Relaxed crystal structures

CuTe2Br (P21/c), relaxed in r2SCAN+rVV10:
{"group": "P2_1/c", "cell": {"a": 8.346, "b": 5.025, "c": 15.676, "beta": 135.43}, "sites": [["Cu", "4e", 0.3186, 0.6488, 0.25], ["Te", "4e", 0.296, 0.2992, 0.357], ["Te", "4e", 0.0065, -0.0055, 0.1396], ["Br", "4e", 0.6775, 0.9013, 0.3841]]}

CuSe2Br (P21/c), relaxed in r2SCAN+rVV10:
{"group": "P2_1/c", "cell": {"a": 7.853, "b": 4.808, "c": 14.869, "beta": 134.54}, "sites": [["Cu", "4e", 0.3109, 0.6649, 0.2478], ["Se", "4e", 0.2595, 0.3269, 0.3414], ["Se", "4e", 0.0085, 0.0009, 0.1544], ["Br", "4e", 0.6857, 0.9146, 0.3928]]}

Ba2NBr (R-3m), relaxed in r2SCAN+rVV10:
{"group": "R-3m", "cell": {"a": 4.11, "c": 23.615}, "sites": [["Ba", "6c", 0, 0, 0.2714], ["N", "3a", 0, 0, 0], ["Br", "3b", 0, 0, 0.5]]}
